Relaxed point defects in Zn2Al2S5 (P21)

Each is one defect in a periodic cell, named by the atoms that it adds and removes. Nearby atoms may have rearranged, and its site needn't be the most stable one. Unless it was free, the lattice is the bulk crystal's, which may come from another functional.

One S vacancy (Al16S39Zn16, charge +2), relaxed in r2SCAN:
71
Lattice="-3.2635 6.1476 -9.3459 -3.2635 -6.1476 -9.3459 -13.0151 0 0.0049" pbc="T T T"
Al -7.535 -0.02 -18.659
S -15.204 0.648 -16.903
S -8.737 0.685 -16.918
Zn -7.561 -0.019 -15.097
S -7.56 -2.373 -14.956
Zn -14.091 -0.011 -15.025
S -14.082 -2.38 -14.949
S -11.889 0.783 -14.892
S -5.383 0.771 -14.919
Zn -8.927 2.875 -13.557
S -17.425 -2.288 -13.121
Al -17.393 -0.025 -13.065
S -15.236 0.697 -13.079
S -8.721 0.663 -13.088
Zn -15.237 -3.088 -12.966
Zn -8.746 -3.031 -13.031
S -10.931 -2.281 -13.037
Al -10.928 -0.018 -13.025
Zn -15.24 3.057 -12.963
Zn -7.485 -0.12 -11.17
S -11.921 0.771 -11.182
S -5.382 0.79 -11.211
S -14.064 -2.407 -11.134
S -7.602 -2.444 -11.111
Zn -14.114 -0.107 -11.127
S -14.074 3.745 -11.129
S -10.782 3.837 -9.452
Al -15.219 -3.087 -9.351
S -10.867 -2.324 -9.38
S -4.314 -2.277 -9.429
Al -10.868 -0.067 -9.364
Al -4.298 -0.007 -9.354
Al -15.243 3.057 -9.359
S -4.348 3.861 -9.394
S -15.192 -5.359 -9.271
S -8.665 -5.352 -9.25
Al -8.759 -3.057 -9.273
S -8.711 0.69 -9.325
S -15.216 0.79 -9.289
Al -10.783 6.143 -9.336
Al -8.991 2.787 -8.777
Zn -5.447 -3.156 -7.628
S -11.908 0.711 -7.557
S -5.493 0.655 -7.582
Zn -12.009 3.01 -7.559
Zn -11.977 -3.196 -7.529
S -14.134 -2.307 -7.499
S -7.642 -2.305 -7.451
Zn -5.391 2.937 -7.549
S -14.163 3.855 -7.508
S -7.632 3.815 -7.406
Zn -4.277 0.045 -5.761
Al -2.085 -3.123 -5.658
S -4.246 -2.333 -5.672
Zn -10.812 -0.013 -5.685
Al -8.692 -3.102 -5.621
S -10.834 -2.373 -5.588
S -2.096 0.796 -5.586
Al -2.114 3.062 -5.642
S -8.612 0.785 -5.532
Al -8.662 3.049 -5.51
S -14.177 -2.302 -3.776
Al -14.098 -0.045 -3.762
S -5.452 0.712 -3.79
S -7.647 -2.312 -3.75
Al -7.618 -0.023 -3.69
S -11.947 0.693 -3.738
S -2.007 0.757 -1.872
Zn -10.842 -0.105 -1.77
S -8.615 0.715 -1.834
Zn -4.24 0.772 -1.841

One S vacancy (Al16S39Zn16, charge -2), relaxed in r2SCAN:
71
Lattice="-3.2635 6.1476 -9.3459 -3.2635 -6.1476 -9.3459 -13.0151 0 0.0049" pbc="T T T"
Al -7.608 -0.003 -18.642
S -8.763 0.644 -16.876
S -15.221 0.662 -16.935
S -14.051 -2.359 -14.966
Zn -14.112 0.017 -15.049
Zn -7.616 0.034 -15.018
S -7.524 -2.339 -14.933
S -11.932 0.802 -14.884
S -5.581 1.154 -14.745
Zn -8.778 3.087 -13.7
S -10.878 -2.336 -13.233
S -17.381 -2.095 -13.172
Al -10.895 -0.07 -13.075
Al -17.477 0.179 -13.052
S -15.268 0.778 -13.098
Zn -8.677 -3.2 -13.027
Zn -15.232 -3.018 -12.99
S -8.773 0.637 -13.049
Zn -15.204 3.142 -12.992
S -7.719 3.689 -11.443
S -7.578 -2.462 -11.152
Zn -7.612 -0.16 -11.168
S -11.93 0.679 -11.213
S -14.19 -2.368 -11.078
Zn -14.151 -0.074 -11.148
S -5.41 0.683 -11.075
S -14.065 3.776 -11.109
Al -8.687 3.024 -9.545
S -8.684 -5.415 -9.361
S -10.821 -2.316 -9.417
Al -10.818 -0.045 -9.361
S -10.795 3.85 -9.397
S -4.327 3.856 -9.363
Al -10.79 6.118 -9.369
S -15.239 -5.358 -9.293
Al -8.709 -3.137 -9.348
S -15.242 0.8 -9.31
S -8.717 0.757 -9.336
Al -15.241 3.072 -9.347
Al -15.284 -3.079 -9.243
Al -4.318 -0.099 -9.223
S -4.365 -2.346 -8.979
Zn -11.968 -3.179 -7.573
S -11.96 0.686 -7.581
Zn -11.942 2.99 -7.571
S -7.594 3.717 -7.625
S -7.695 -2.351 -7.5
S -14.094 -2.312 -7.495
Zn -5.365 2.895 -7.495
S -14.121 3.87 -7.527
S -5.29 0.596 -7.36
Zn -5.475 -3.2 -6.828
Zn -3.915 -0.567 -5.775
Zn -10.852 0.01 -5.699
Al -8.623 3.032 -5.738
Al -8.678 -3.057 -5.631
Al -2.382 -2.571 -5.592
S -10.849 -2.353 -5.631
S -8.653 0.777 -5.576
Al -2.087 3.149 -5.631
S -1.959 0.947 -5.507
S -5.418 0.596 -3.864
S -14.082 -2.157 -3.75
S -7.782 -2.287 -3.739
Al -7.601 -0.05 -3.746
Al -14.087 0.083 -3.654
S -11.911 0.771 -3.698
Zn -4.329 -0.176 -1.9
S -8.593 0.762 -1.868
Zn -10.79 -0.058 -1.759
S -2.148 0.764 -1.81

One S vacancy (Al16S39Zn16, charge +1, atomic moments summing to 0.4 μB), relaxed in r2SCAN:
71
Lattice="-3.2635 6.1476 -9.3459 -3.2635 -6.1476 -9.3459 -13.0151 0 0.0049" pbc="T T T"
Al -7.523 -0.018 -18.661
S -15.202 0.655 -16.906
S -8.715 0.695 -16.917
Zn -7.563 -0.039 -15.093
S -7.541 -2.384 -14.959
Zn -14.113 -0.007 -15.016
S -14.115 -2.345 -14.914
S -11.906 0.789 -14.888
S -5.387 0.774 -14.904
Zn -8.934 2.855 -13.536
Zn -8.806 -3.043 -13.076
S -17.435 -2.289 -13.114
S -10.984 -2.318 -13.15
Al -17.393 -0.028 -13.054
S -8.733 0.638 -13.104
S -15.247 0.718 -13.065
Zn -15.235 -3.071 -12.959
Al -10.941 -0.066 -13.045
Zn -15.233 3.077 -12.956
Zn -7.513 -0.135 -11.155
S -11.914 0.747 -11.199
S -5.398 0.771 -11.21
S -7.641 -2.49 -11.136
S -14.07 -2.404 -11.116
Zn -14.103 -0.104 -11.13
S -14.058 3.754 -11.126
S -10.887 -2.323 -9.383
S -4.31 -2.267 -9.418
Al -10.843 -0.06 -9.361
Al -4.296 0.005 -9.354
S -10.745 3.839 -9.449
S -4.308 3.868 -9.416
S -15.178 -5.364 -9.281
Al -15.222 -3.094 -9.342
Al -8.783 -3.058 -9.265
S -8.708 0.673 -9.348
S -15.212 0.795 -9.298
Al -15.213 3.066 -9.346
Al -10.774 6.1 -9.331
S -8.669 -5.338 -9.244
Al -9.103 2.677 -8.422
Zn -5.445 -3.151 -7.621
S -11.964 0.682 -7.578
S -5.475 0.67 -7.581
Zn -11.932 3.009 -7.567
Zn -5.39 2.966 -7.573
Zn -11.975 -3.197 -7.528
S -14.145 -2.315 -7.488
S -14.129 3.842 -7.501
S -7.503 3.923 -7.466
S -7.639 -2.308 -7.45
S -4.254 -2.338 -5.655
Zn -10.804 0.014 -5.727
Zn -4.29 0.049 -5.746
Al -8.687 3.033 -5.719
Al -8.694 -3.099 -5.616
Al -2.092 -3.122 -5.644
S -10.835 -2.363 -5.59
S -2.102 0.794 -5.579
Al -2.102 3.062 -5.648
S -8.602 0.761 -5.535
S -14.175 -2.297 -3.769
Al -14.088 -0.037 -3.761
S -11.941 0.706 -3.75
S -5.454 0.704 -3.781
S -7.649 -2.324 -3.743
Al -7.624 -0.029 -3.684
S -1.989 0.76 -1.871
Zn -10.82 -0.09 -1.79
S -8.603 0.725 -1.825
Zn -4.231 0.903 -1.832

One S vacancy (Al16S39Zn16, charge -1, atomic moments summing to 0.5 μB), relaxed in r2SCAN:
71
Lattice="-3.2635 6.1476 -9.3459 -3.2635 -6.1476 -9.3459 -13.0151 0 0.0049" pbc="T T T"
Al -7.594 0.019 -18.63
S -15.236 0.679 -16.938
S -8.727 0.714 -16.843
Zn -14.126 0.008 -15.062
S -14.059 -2.362 -14.963
Zn -7.599 -0.019 -15.02
S -7.539 -2.37 -14.942
S -11.941 0.798 -14.897
S -5.539 1.061 -14.789
Zn -8.664 3.137 -13.549
S -10.874 -2.308 -13.225
S -17.397 -2.173 -13.174
Al -10.89 -0.04 -13.086
Al -17.458 0.104 -13.061
S -15.268 0.747 -13.101
S -8.754 0.7 -13.091
Zn -8.685 -3.172 -13.016
Zn -15.225 -3.034 -12.983
Zn -15.251 3.11 -12.984
S -7.662 3.717 -11.384
S -7.58 -2.429 -11.15
Zn -14.125 -0.075 -11.153
Zn -7.611 -0.123 -11.18
S -11.91 0.699 -11.216
S -14.161 -2.374 -11.081
S -5.404 0.697 -11.118
S -14.092 3.773 -11.125
Al -8.698 3.041 -9.514
S -10.803 -2.307 -9.363
Al -10.812 -0.036 -9.361
S -10.801 3.869 -9.403
S -15.225 -5.353 -9.292
S -8.684 -5.39 -9.343
Al -15.272 -3.079 -9.266
Al -8.685 -3.114 -9.333
Al -4.315 -0.072 -9.267
S -15.239 0.801 -9.321
S -8.712 0.775 -9.344
Al -15.248 3.074 -9.345
S -4.333 3.878 -9.338
S -4.362 -2.328 -9.069
S -11.96 0.684 -7.584
Zn -11.936 2.987 -7.575
S -7.605 3.752 -7.607
Zn -11.987 -3.161 -7.535
S -14.146 -2.297 -7.471
S -7.641 -2.348 -7.465
Zn -5.405 2.894 -7.5
S -14.129 3.836 -7.51
S -5.332 0.582 -7.405
Zn -5.388 -3.116 -6.973
Zn -4.061 -0.522 -5.739
Zn -10.847 0.018 -5.704
Al -8.628 3.046 -5.723
Al -8.685 -3.075 -5.629
Al -2.381 -2.724 -5.594
S -10.845 -2.349 -5.595
S -8.645 0.785 -5.571
Al -2.113 3.079 -5.642
S -2.055 0.842 -5.507
S -7.66 -2.298 -3.796
S -5.411 0.614 -3.84
S -14.154 -2.202 -3.75
Al -7.595 -0.04 -3.746
S -11.948 0.752 -3.717
Al -14.116 0.044 -3.648
Zn -4.317 -0.139 -1.862
S -8.608 0.748 -1.883
Zn -10.815 -0.063 -1.779
S -2.136 0.779 -1.801
Al -7.533 -0.008 -0.023

One S vacancy (Al16S39Zn16, charge -3, atomic moments summing to 0.5 μB), relaxed in r2SCAN:
71
Lattice="-3.2635 6.1476 -9.3459 -3.2635 -6.1476 -9.3459 -13.0151 0 0.0049" pbc="T T T"
Al -7.617 -0.02 -18.653
S -8.762 0.619 -16.887
S -15.216 0.674 -16.918
S -14.061 -2.354 -14.957
Zn -14.109 0.026 -15.031
Zn -7.6 0.02 -15.019
S -7.535 -2.355 -14.922
S -11.932 0.819 -14.867
S -5.516 1.01 -14.782
Zn -8.712 3.277 -13.696
S -10.901 -2.291 -13.2
S -17.386 -2.162 -13.137
Al -10.871 -0.026 -13.063
S -15.263 0.757 -13.086
Zn -15.244 -3.063 -12.995
Zn -8.702 -3.135 -12.981
Al -17.466 0.111 -13.048
S -8.754 0.669 -13.048
Zn -15.297 3.136 -13.022
S -7.715 3.723 -11.372
Zn -14.125 -0.082 -11.153
Zn -7.608 -0.128 -11.169
S -11.908 0.703 -11.192
S -14.145 -2.382 -11.126
S -7.55 -2.434 -11.13
S -5.398 0.699 -11.092
S -14.116 3.755 -11.142
Al -8.686 3.053 -9.496
S -10.768 -2.296 -9.404
Al -15.248 3.056 -9.351
S -4.332 3.837 -9.362
S -10.8 3.87 -9.377
Al -10.794 6.14 -9.352
S -15.255 -5.356 -9.307
S -8.696 -5.379 -9.333
Al -15.265 -3.066 -9.292
Al -8.649 -3.097 -9.3
Al -10.795 -0.03 -9.35
S -15.229 0.789 -9.317
S -8.703 0.784 -9.317
Al -4.316 -0.093 -9.236
S -4.352 -2.336 -9.136
Zn -11.954 -3.163 -7.585
S -14.068 -2.307 -7.562
S -11.946 0.698 -7.577
Zn -11.951 3.002 -7.559
S -7.605 3.74 -7.577
S -7.583 -2.382 -7.467
Zn -5.375 2.885 -7.485
S -14.137 3.86 -7.526
S -5.301 0.597 -7.379
Zn -5.137 -3.238 -6.792
Al -2.55 -2.697 -5.793
Zn -4.017 -0.627 -5.669
Zn -10.86 -0.014 -5.693
Al -8.632 3.05 -5.701
Al -8.636 -3.036 -5.629
S -10.828 -2.367 -5.634
Al -2.095 3.124 -5.616
S -8.672 0.797 -5.548
S -1.989 0.931 -5.544
S -14.175 -2.215 -3.903
S -5.478 0.686 -3.802
S -7.795 -2.245 -3.72
Al -14.143 0.01 -3.716
Al -7.63 -0.014 -3.708
S -11.953 0.724 -3.715
Zn -4.362 -0.145 -1.882
Zn -10.838 -0.085 -1.768
S -2.154 0.718 -1.84
S -8.645 0.762 -1.832

One Zn vacancy (Al16S40Zn15, charge -1, atomic moments summing to 0.6 μB), loosely relaxed in r2SCAN:
71
Lattice="-3.2635 6.1476 -9.3459 -3.2635 -6.1476 -9.3459 -13.0151 0 0.0049" pbc="T T T"
S -15.218 0.685 -16.906
S -8.631 0.686 -16.848
S -7.559 -2.326 -14.971
Zn -14.115 0.001 -15.023
S -5.429 0.791 -14.972
S -14.067 -2.367 -14.937
S -11.923 0.788 -14.872
S -17.414 -2.26 -13.155
Zn -8.657 -3.038 -13.074
S -10.897 -2.284 -13.115
Al -17.477 0.019 -13.138
S -15.269 0.699 -13.079
S -8.737 0.684 -13.14
Zn -15.245 -3.055 -12.981
Al -10.847 -0.003 -13.034
Zn -8.725 2.971 -12.973
Zn -15.227 3.055 -12.977
Zn -7.642 -0.06 -11.228
S -11.921 0.739 -11.186
S -5.416 0.742 -11.227
S -14.079 -2.394 -11.129
S -7.58 -2.38 -11.145
Zn -14.109 -0.088 -11.144
S -14.083 3.758 -11.126
S -7.588 3.755 -11.136
Al -8.71 -3.072 -9.369
S -10.816 -2.274 -9.356
S -4.32 -2.28 -9.383
Al -4.341 -0.002 -9.374
S -10.807 3.867 -9.356
S -4.334 3.855 -9.387
Al -4.303 6.118 -9.371
S -8.682 -5.351 -9.303
S -15.231 -5.339 -9.303
Al -15.227 -3.062 -9.338
Al -10.819 0.003 -9.341
S -15.247 0.795 -9.322
S -8.712 0.784 -9.309
Al -15.239 3.069 -9.342
Al -8.703 3.052 -9.336
Al -10.795 6.134 -9.329
S -11.967 0.685 -7.55
S -5.465 0.664 -7.568
Zn -11.963 -3.156 -7.535
Zn -5.403 -3.158 -7.519
S -7.618 -2.365 -7.493
S -14.146 -2.307 -7.487
Zn -11.966 2.992 -7.533
Zn -5.39 2.977 -7.473
S -14.154 3.805 -7.492
S -7.618 3.815 -7.489
Zn -10.829 0.003 -5.694
Zn -4.309 -0.024 -5.718
Al -2.121 -3.154 -5.634
Al -8.64 -3.103 -5.622
S -10.802 -2.365 -5.59
S -4.282 -2.373 -5.581
S -2.124 0.793 -5.551
Al -8.626 3.081 -5.616
Al -2.204 3.072 -5.632
S -8.643 0.807 -5.537
S -14.138 -2.273 -3.796
S -7.636 -2.272 -3.796
S -5.47 0.714 -3.761
Al -14.146 -0.018 -3.71
Al -7.623 -0.015 -3.706
S -11.98 0.717 -3.734
Zn -10.837 -0.086 -1.789
Zn -4.354 -0.097 -1.831
S -8.629 0.74 -1.834
S -2.153 0.745 -1.85

One Al vacancy (Al15S40Zn16, charge -3), relaxed in r2SCAN:
71
Lattice="-3.2635 6.1476 -9.3459 -3.2635 -6.1476 -9.3459 -13.0151 0 0.0049" pbc="T T T"
S -15.217 0.692 -16.916
S -8.719 0.681 -16.885
Zn -7.436 0.045 -15.066
Zn -14.139 0.043 -15.013
S -7.583 -2.372 -14.93
S -14.077 -2.35 -14.943
S -11.919 0.804 -14.883
S -5.346 0.751 -14.924
S -10.904 -2.275 -13.156
S -17.412 -2.311 -13.097
Al -17.462 -0.02 -13.138
Al -10.883 -0.002 -13.056
S -15.262 0.722 -13.07
S -8.741 0.711 -13.099
Zn -8.668 3.124 -13.107
Zn -15.243 -3.098 -12.973
Zn -8.707 -3.099 -12.989
Zn -15.365 3.151 -12.941
S -14.082 -2.399 -11.166
Zn -14.134 -0.11 -11.165
Zn -7.578 -0.069 -11.173
S -11.913 0.73 -11.196
S -5.391 0.721 -11.198
S -7.577 -2.387 -11.133
S -14.051 3.743 -11.113
S -7.606 3.755 -11.138
S -10.794 -2.286 -9.376
S -4.297 -2.294 -9.383
Al -10.825 -0.031 -9.35
Al -4.318 -0.041 -9.351
Al -15.235 3.073 -9.351
Al -8.729 3.063 -9.361
S -10.825 3.88 -9.364
S -4.314 3.896 -9.357
Al -10.812 -6.14 -9.336
Al -4.31 -6.113 -9.329
S -15.22 -5.332 -9.335
S -8.706 -5.35 -9.332
Al -8.702 -3.073 -9.331
Al -15.143 -3.018 -9.265
S -15.237 0.807 -9.329
S -8.727 0.793 -9.324
Zn -12.12 -3.121 -7.573
S -11.947 0.699 -7.568
S -5.436 0.69 -7.559
S -7.607 -2.355 -7.489
S -14.138 -2.227 -7.534
Zn -11.964 2.996 -7.534
Zn -5.411 2.982 -7.53
S -14.157 3.796 -7.477
S -7.641 3.8 -7.498
Zn -5.318 -3.136 -7.432
Zn -10.868 -0.051 -5.694
Zn -4.3 -0.148 -5.724
Al -8.664 -3.067 -5.641
S -10.821 -2.389 -5.606
S -4.241 -2.395 -5.579
Al -2.151 3.049 -5.593
Al -8.661 3.059 -5.639
S -8.664 0.797 -5.534
S -2.153 0.81 -5.493
S -14.182 -2.275 -3.801
S -7.673 -2.284 -3.776
Al -14.133 -0.134 -3.685
Al -7.637 -0.029 -3.704
S -11.973 0.709 -3.75
S -5.485 0.697 -3.75
Zn -10.864 -0.102 -1.798
Zn -4.285 -0.092 -1.816
S -8.643 0.739 -1.847
S -2.125 0.774 -1.842

One Al vacancy (Al15S40Zn16, charge -2, atomic moments summing to 0.6 μB), relaxed in r2SCAN:
71
Lattice="-3.2635 6.1476 -9.3459 -3.2635 -6.1476 -9.3459 -13.0151 0 0.0049" pbc="T T T"
Al -14.079 0.004 -18.679
S -15.226 0.695 -16.906
S -8.722 0.671 -16.891
Zn -7.448 0.038 -15.066
Zn -14.122 0.031 -15.018
S -14.076 -2.357 -14.925
S -7.571 -2.367 -14.94
S -11.913 0.8 -14.887
S -5.377 0.84 -14.883
S -17.408 -2.312 -13.103
S -10.902 -2.279 -13.149
Al -17.459 -0.03 -13.139
Al -10.882 -0.008 -13.057
S -15.262 0.708 -13.075
S -8.739 0.705 -13.102
Zn -8.668 3.11 -13.102
Zn -8.703 -3.09 -12.995
Zn -15.319 3.121 -12.969
Zn -15.232 -3.087 -12.945
Zn -14.124 -0.093 -11.162
Zn -7.581 -0.07 -11.172
S -11.912 0.738 -11.197
S -5.385 0.716 -11.203
S -14.09 -2.392 -11.097
S -7.58 -2.389 -11.13
S -14.085 3.752 -11.123
S -7.603 3.751 -11.142
S -10.813 -2.283 -9.378
S -4.306 -2.294 -9.355
Al -10.821 -0.018 -9.351
Al -8.727 3.062 -9.359
S -10.829 3.877 -9.356
S -4.316 3.884 -9.377
Al -4.31 -6.128 -9.327
S -8.709 -5.355 -9.33
S -15.215 -5.338 -9.299
Al -8.712 -3.081 -9.335
Al -4.32 -0.032 -9.346
S -15.229 0.796 -9.316
S -8.722 0.792 -9.32
Al -15.236 3.066 -9.339
Al -15.187 -3.045 -9.23
Zn -12.039 -3.131 -7.555
S -11.954 0.695 -7.563
S -5.457 0.695 -7.569
S -7.629 -2.342 -7.495
S -14.092 -2.2 -7.475
Zn -11.964 3 -7.525
Zn -5.421 2.987 -7.536
S -14.156 3.815 -7.477
S -7.641 3.808 -7.498
Zn -5.374 -3.145 -7.427
Zn -4.346 -0.141 -5.729
Zn -10.848 -0.034 -5.695
Al -8.645 -3.074 -5.634
S -10.805 -2.381 -5.6
S -4.262 -2.393 -5.596
Al -2.147 3.048 -5.604
Al -8.653 3.058 -5.638
S -8.654 0.794 -5.541
S -2.173 0.805 -5.529
S -14.155 -2.288 -3.966
S -7.665 -2.288 -3.769
Al -14.127 -0.1 -3.744
Al -7.636 -0.031 -3.705
S -11.968 0.711 -3.742
S -5.485 0.705 -3.748
S -2.112 0.717 -1.871
Zn -10.854 -0.088 -1.784
Zn -4.306 -0.098 -1.819
S -8.643 0.74 -1.845

One interstitial S atom (Al16S41Zn16, charge -2), relaxed in r2SCAN:
73
Lattice="-3.2635 6.1476 -9.3459 -3.2635 -6.1476 -9.3459 -13.0151 0 0.0049" pbc="T T T"
S -15.138 0.677 -16.997
S -8.895 0.676 -16.997
Zn -7.899 -0.072 -15.099
Zn -14.196 0.032 -14.961
S -5.817 0.683 -14.852
S -11.985 0.855 -14.858
S -16.223 1.802 -14.271
S -17.51 -2.27 -13.221
S -10.948 -2.252 -13.185
Al -17.271 0.054 -13.224
S -8.837 0.716 -13.07
Zn -8.646 3.087 -13.083
Zn -8.749 -3.077 -13.023
Al -10.986 0.017 -13.026
Zn -15.148 -2.715 -12.878
Zn -15.464 3.413 -12.929
S -14.974 -0.323 -12.767
S -5.31 0.727 -11.277
S -7.594 -2.371 -11.182
Zn -7.507 -0.061 -11.224
S -14.109 3.779 -11.182
S -7.564 3.766 -11.174
S -11.876 0.743 -11.102
S -13.855 -2.694 -10.868
Zn -13.882 -0.376 -10.775
S -10.819 3.849 -9.479
S -8.702 -5.358 -9.397
Al -8.689 -3.086 -9.37
S -4.262 -2.315 -9.406
Al -4.284 -0.041 -9.414
Al -15.238 3.061 -9.389
Al -8.715 3.068 -9.403
S -4.338 3.851 -9.423
Al -4.374 6.131 -9.355
S -10.772 -2.277 -9.336
Al -10.72 -0.021 -9.315
S -15.216 0.793 -9.255
S -8.631 0.801 -9.347
S -15.269 -5.452 -9.228
Al -15.194 -3.181 -9.211
S -5.462 0.614 -7.622
S -11.94 0.699 -7.596
Zn -5.463 2.906 -7.623
Zn -11.961 2.995 -7.629
S -7.616 3.828 -7.565
S -14.153 3.857 -7.565
Zn -5.387 -3.17 -7.543
Zn -11.969 -3.147 -7.467
S -7.598 -2.342 -7.523
S -14.159 -2.302 -7.424
Zn -4.297 -0.074 -5.766
Al -8.663 -3.026 -5.657
Zn -10.821 0.149 -5.678
Al -8.643 3.078 -5.71
Al -2.193 3.127 -5.711
S -10.783 3.718 -5.744
S -4.409 3.735 -5.676
S -4.207 -2.407 -5.644
S -10.741 -2.168 -5.624
S -8.578 0.822 -5.607
S -2.168 0.88 -5.621
Al -14.928 -3.259 -5.503
S -7.589 -2.273 -3.835
Al -7.61 -0.02 -3.765
S -5.451 0.704 -3.794
S -1.395 -1.942 -3.657
Al -14.187 0.241 -3.716
S -11.991 0.878 -3.735
Zn -4.268 -0.076 -1.857
S -8.649 0.7 -1.921
Zn -10.914 -0.03 -1.817
S -2.156 0.917 -1.804
Al -7.528 -0.026 -0.089

One interstitial S atom (Al16S41Zn16, charge -1, atomic moments summing to 0.7 μB), loosely relaxed in r2SCAN:
73
Lattice="-3.2635 6.1476 -9.3459 -3.2635 -6.1476 -9.3459 -13.0151 0 0.0049" pbc="T T T"
S -15.169 0.671 -17.002
S -8.872 0.685 -16.993
Zn -7.86 -0.066 -15.105
Zn -14.145 -0.034 -15.059
S -7.661 -2.412 -15.015
S -5.75 0.674 -14.878
S -11.99 0.85 -14.857
S -16.088 1.687 -14.103
S -17.525 -2.305 -13.192
S -10.948 -2.256 -13.17
Al -17.369 0.004 -13.165
S -8.818 0.713 -13.085
Zn -8.657 3.086 -13.068
Zn -8.748 -3.08 -13.018
Zn -15.215 -2.846 -12.963
Al -10.968 0.01 -13.036
Zn -15.354 3.459 -12.933
S -15.007 -0.278 -12.797
S -5.351 0.733 -11.251
S -7.593 -2.374 -11.178
Zn -7.554 -0.068 -11.199
S -7.559 3.766 -11.174
S -11.858 0.767 -11.119
S -14.063 3.797 -11.139
S -13.95 -2.566 -10.972
Zn -13.897 -0.242 -10.79
S -10.819 3.858 -9.471
S -8.706 -5.354 -9.374
Al -8.694 -3.085 -9.37
S -10.786 -2.275 -9.361
S -4.275 -2.299 -9.392
Al -4.303 -0.027 -9.392
Al -15.243 3.095 -9.371
Al -8.714 3.077 -9.399
S -4.34 3.871 -9.425
S -15.257 -5.415 -9.262
Al -10.732 -0.014 -9.313
S -8.645 0.808 -9.324
Al -15.209 -3.15 -9.242
S -15.234 0.822 -9.245
S -5.477 0.631 -7.608
S -11.966 0.697 -7.601
Zn -5.467 2.925 -7.621
Zn -11.972 2.993 -7.64
S -7.625 3.841 -7.554
Zn -11.91 -3.161 -7.494
Zn -5.408 -3.162 -7.537
S -7.617 -2.333 -7.515
S -14.153 3.87 -7.541
S -14.118 -2.374 -7.417
Zn -4.311 -0.071 -5.761
Zn -10.815 0.149 -5.707
Al -8.629 3.071 -5.699
Al -2.197 3.1 -5.709
S -10.79 3.704 -5.73
Al -8.657 -3.028 -5.642
S -4.208 -2.413 -5.635
S -10.753 -2.179 -5.619
S -8.582 0.818 -5.613
S -2.164 0.85 -5.636
Al -1.955 -3.262 -5.514
S -7.598 -2.268 -3.816
Al -7.617 -0.012 -3.762
S -5.457 0.702 -3.791
S -1.317 -2.008 -3.689
Al -14.194 0.2 -3.733
S -11.99 0.843 -3.744
S -8.636 0.751 -1.917
Zn -4.295 -0.077 -1.847
Zn -10.865 -0.02 -1.81
S -2.162 0.883 -1.831
Al -7.532 -0.018 -0.089
Al -1.102 0 -0.02

One interstitial Zn atom (Al16S40Zn17, charge +2), relaxed in r2SCAN:
73
Lattice="-3.2635 6.1476 -9.3459 -3.2635 -6.1476 -9.3459 -13.0151 0 0.0049" pbc="T T T"
S -8.726 0.649 -16.919
S -15.231 0.66 -16.922
Zn -14.062 -0.012 -15.076
Zn -7.575 -0.013 -15.065
S -14.035 -2.382 -14.953
S -7.554 -2.384 -14.958
S -11.876 0.771 -14.926
S -5.364 0.768 -14.928
S -17.391 -2.306 -13.125
S -10.882 -2.304 -13.136
Al -17.393 -0.036 -13.06
Al -10.864 -0.041 -13.091
S -15.225 0.684 -13.106
S -8.704 0.684 -13.096
Zn -15.192 -3.088 -13.015
Zn -8.692 -3.086 -12.974
Zn -15.174 3.038 -12.98
Zn -8.713 3.042 -12.965
Zn -14.027 -0.142 -11.257
S -11.882 0.75 -11.225
S -5.382 0.756 -11.215
S -14.04 -2.426 -11.147
S -7.532 -2.408 -11.135
Zn -7.587 -0.111 -11.14
S -14.029 3.739 -11.135
S -7.533 3.722 -11.139
Al -15.247 -3.124 -9.424
Al -8.679 -3.109 -9.358
S -10.805 -2.31 -9.416
S -4.309 -2.304 -9.381
Al -10.765 -0.058 -9.435
Al -4.371 -0.054 -9.37
S -15.213 0.779 -9.371
Al -15.21 3.133 -9.365
Al -8.691 3.053 -9.354
S -10.801 3.854 -9.425
S -4.302 3.857 -9.409
Al -4.308 6.136 -9.358
S -15.204 -5.373 -9.306
S -8.686 -5.376 -9.304
S -8.698 0.775 -9.29
Zn -11.808 -3.216 -7.55
S -11.88 0.689 -7.56
S -5.443 0.687 -7.581
Zn -5.436 2.999 -7.565
Zn -11.881 3.078 -7.561
Zn -5.448 -3.209 -7.548
S -14.119 -2.382 -7.499
S -7.614 -2.327 -7.503
Zn -14.08 -0.025 -7.494
S -14.108 3.769 -7.495
S -7.62 3.823 -7.502
Zn -4.425 -0.052 -5.7
Al -8.595 -3.115 -5.642
Al -2.162 -3.133 -5.581
S -10.778 -2.392 -5.598
S -4.297 -2.39 -5.603
Zn -10.76 -0.053 -5.621
S -8.601 0.765 -5.579
Al -8.6 3.035 -5.643
Al -2.132 3.111 -5.632
S -2.139 0.775 -5.546
S -14.106 -2.306 -3.797
S -7.627 -2.302 -3.786
Al -14.094 -0.063 -3.656
Al -7.614 -0.04 -3.715
S -11.957 0.69 -3.741
S -5.448 0.693 -3.739
S -8.613 0.754 -1.864
S -2.128 0.753 -1.872
Zn -10.781 -0.099 -1.785
Zn -4.32 -0.129 -1.789
Al -7.527 -0.016 -0.019
